Relaxed structures from a DFT study of these cases:
- the reaction Hf(NMe2)4 → HfC8H24N4(H)* (in which the surface's O-H bond parts, with what it took from the surface in brackets; Hf(NMe2)4 = tetrakis(dimethylamido)hafnium) at a full inhibitor layer of ethanol (bound by EtOH + OH* → C2H5O* + H2O; 5.9 per nm²), less one molecule per cell, on amorphous HfO2 with 6.7 OH per nm²
- the reaction O-H* + Hf(NMe2)4 → O-Hf(NMe2)3* + HNMe2 (Hf(NMe2)4 = tetrakis(dimethylamido)hafnium) at a full inhibitor layer of ethanol (bound by EtOH + OH* → C2H5O* + H2O; 5.9 per nm²), less one molecule per cell, on amorphous HfO2 with 6.7 OH per nm²
- tetrakis(dimethylamido)hafnium adsorbed on a full inhibitor layer of ethanol (bound by EtOH + OH* → C2H5O* + H2O; 5.9 per nm²), less one molecule per cell, on amorphous HfO2 with 6.7 OH per nm²
- the reaction [C2H5O]* + Hf(NMe2)4 → NMe2* + [C2H5O]Hf(NMe2)3 (Hf(NMe2)4 = tetrakis(dimethylamido)hafnium) at a full inhibitor layer of ethanol (bound by EtOH + OH* → C2H5O* + H2O; 5.9 per nm²), less one molecule per cell, on amorphous HfO2 with 6.7 OH per nm²
- the reaction [C2H5O]* + Hf(NMe2)4 → NMe2* + [C2H5O]Hf(NMe2)3 (Hf(NMe2)4 = tetrakis(dimethylamido)hafnium) at a full inhibitor layer of ethanol (bound by EtOH + OH* → C2H5O* + H2O; 5.9 per nm²) on amorphous HfO2 with 6.7 OH per nm²
- the reaction O-H* + Hf(NMe2)4 → O-Hf(NMe2)3* + HNMe2 (Hf(NMe2)4 = tetrakis(dimethylamido)hafnium) at a full inhibitor layer of ethanol (bound by EtOH + OH* → C2H5O* + H2O; 5.9 per nm²) on amorphous HfO2 with 6.7 OH per nm²
- tetrakis(dimethylamido)hafnium adsorbed on a full inhibitor layer of ethanol (bound by EtOH + OH* → C2H5O* + H2O; 5.9 per nm²) on amorphous HfO2 with 6.7 OH per nm²
- the reaction Hf(NMe2)4 → HfC8H24N4(H)* (in which the surface's O-H bond parts, with what it took from the surface in brackets; Hf(NMe2)4 = tetrakis(dimethylamido)hafnium) at a full inhibitor layer of ethanol (bound by EtOH + OH* → C2H5O* + H2O; 5.9 per nm²) on amorphous HfO2 with 6.7 OH per nm²

They can include metastable forms and reference structures, such as a clean host or a free molecule. Learned potentials proposed many of the starting structures, and made any amorphous part.

A slab (C12H39Hf28NO62), relaxed in r2SCAN+rVV10 with the first 49 atoms held:
142
Lattice="11.0452 0 0 -0.3012 10.8186 0 0 0 32.5" pbc="T T F"
H 3.936 6.808 6
O 4.147 7.473 6.655
H 0.503 1.544 7.021
H 2.618 3.776 7.005
O 1.034 0.885 7.479
O 1.971 3.436 7.627
H 6.892 8.544 7.691
O 1.544 9.102 7.869
O 9.528 8.735 8.066
Hf 3.057 7.979 8.209
H 4.377 10.627 8.22
O 2.018 6.307 8.3
O 4.565 9.685 8.312
O 6.901 8.257 8.61
Hf -0.088 9.996 8.559
O 10.165 4.413 8.75
Hf 2.333 1.742 8.914
O 4.261 1.958 8.916
Hf 1.026 4.792 8.981
H 6.879 6.044 8.958
O 9.872 0.572 9.287
O 6.962 5.309 9.578
O 7.571 2.533 9.751
Hf 8.725 8.243 9.782
O 1.72 0.124 9.932
Hf 5.617 9.168 10.042
O 1.548 3.061 10.13
Hf 8.717 4.309 10.109
O 3.958 7.954 10.117
Hf 5.618 2.347 10.356
O 9.403 6.454 10.389
O 10.53 9.066 10.431
O 5.564 0.263 10.567
Hf 8.797 1.012 10.78
O 7.66 9.826 10.836
O 0.983 5.385 10.872
O 5.046 4.194 10.951
O 6.887 7.56 10.973
O 9.74 2.813 11.216
Hf 6.206 5.764 11.69
O 1.466 8.172 11.661
Hf 0.733 10.249 11.7
Hf -0.152 6.857 11.828
Hf 0.517 3.438 11.92
O 7.726 4.499 11.956
O 4.279 2.079 12.061
O 6.846 1.814 12.203
Hf 3.387 7.977 12.179
O 5.192 9.052 12.168
O 9.971 0.182 12.262
O 4.171 6.121 12.347
O 1.006 1.492 12.358
Hf 5.167 0.301 12.634
O 10.275 5.04 12.582
O 2.783 10.186 12.56
Hf 4.041 3.96 12.813
O 9.406 8.102 12.808
Hf 7.372 8.673 12.76
O 2.071 4.022 13.149
O 6.745 6.88 13.478
O 6.713 10.462 13.472
Hf 7.46 3.162 13.586
O 5.795 4.33 13.62
O 0.442 9.909 13.734
O 0.401 6.866 13.903
Hf 10.783 1.068 13.993
O -0.061 3.156 14.188
O 8.855 1.758 14.292
O 3.016 8.101 14.252
O 4.479 0.026 14.537
Hf 10.236 5.149 14.562
Hf 10.146 8.613 14.748
Hf 2.25 10.074 14.759
O 3.851 2.794 14.852
O 8.288 4.707 14.856
O 7.91 8.753 14.869
O 6.503 1.887 14.961
H 5.612 5.073 15.005
Hf 7.89 0.166 15.127
O 1.541 1.229 15.102
Hf 1.866 3.337 15.101
O 3.212 5.212 15.178
Hf 7.491 6.647 15.418
Hf 1.914 6.787 15.355
O 9.602 10.527 15.39
O 9.522 6.835 15.609
O 0.748 5.025 15.791
Hf 4.836 1.45 15.927
O 5.75 5.497 15.911
O 0.995 8.623 15.864
O 6.535 0.147 16.726
O 3.1 10.764 16.695
H 5.439 8.294 16.784
Hf 4.125 4.841 17.017
H 7.803 3.241 17.1
O 2.469 3.46 17.176
H 6.043 10.148 17.202
O 2.811 6.546 17.283
O 5.137 2.929 17.418
N 7.235 7.339 17.354
C 5.997 7.994 17.686
H 2.044 1.003 17.831
C 2.619 0.074 17.879
H 0.72 2.626 17.872
H 1.593 10.072 17.91
H 0.806 4.386 17.975
H 7.219 4.637 18.006
C 1.384 3.468 18.116
C 7.414 3.564 18.068
H 9.12 6.881 18.123
H 2.753 8.409 18.113
H 0.432 7.463 18.154
H 5.306 7.376 18.268
H 6.179 8.893 18.307
C 6.159 2.795 18.423
C 2.57 7.378 18.418
C 8.202 7.388 18.422
H 6.396 1.733 18.524
H 8.467 8.427 18.692
H 8.179 3.39 18.829
O 4.682 5.264 18.846
C 1.156 7.228 18.937
C 3.511 0.063 19.105
H 4.177 0.931 19.108
H 3.827 9.98 19.13
H 3.292 7.114 19.194
H 0.974 6.213 19.296
H 7.843 6.904 19.345
H 5.742 3.139 19.372
C 1.876 3.358 19.538
H 2.469 2.456 19.688
H 2.498 4.217 19.785
H 0.99 7.918 19.768
H 2.915 0.095 20.021
H 6.31 5.221 20.076
C 5.283 5.611 20.057
H 5.371 6.704 20.137
H 1.027 3.337 20.226
H 4.422 4.005 21.227
C 4.52 5.091 21.262
H 3.518 5.523 21.307
H 5.048 5.36 22.179

A molecule (C8H23HfN3O), relaxed in r2SCAN+rVV10:
36
C8H23HfN3O
C 1.452 -3.374 0.673
C 0.516 -3.165 -0.503
O 0.015 -1.861 -0.533
H 2.289 -2.673 0.621
H 1.852 -4.39 0.677
H 0.926 -3.206 1.614
H 1.043 -3.373 -1.443
H -0.323 -3.871 -0.444
Hf -0.184 0.035 -0.195
C 1.901 0.721 -2.193
N 0.593 1.125 -1.717
C 0.036 2.203 -2.502
H 2.629 1.544 -2.133
H 2.297 -0.106 -1.591
H 1.873 0.38 -3.238
H -0.953 2.472 -2.128
H -0.062 1.926 -3.562
H 0.67 3.101 -2.461
C -2.773 1.343 1.038
N -2.143 0.529 0.024
C -3.111 -0.064 -0.877
H -2.023 1.764 1.711
H -3.487 0.763 1.643
H -3.334 2.179 0.594
H -3.682 0.703 -1.421
H -2.614 -0.693 -1.623
H -3.836 -0.697 -0.343
C 0.435 -0.108 2.692
N 0.791 0.613 1.486
C 1.84 1.579 1.716
H -0.363 -0.834 2.492
H 1.287 -0.666 3.109
H 0.065 0.569 3.477
H 2.756 1.102 2.096
H 2.086 2.098 0.788
H 1.539 2.334 2.457
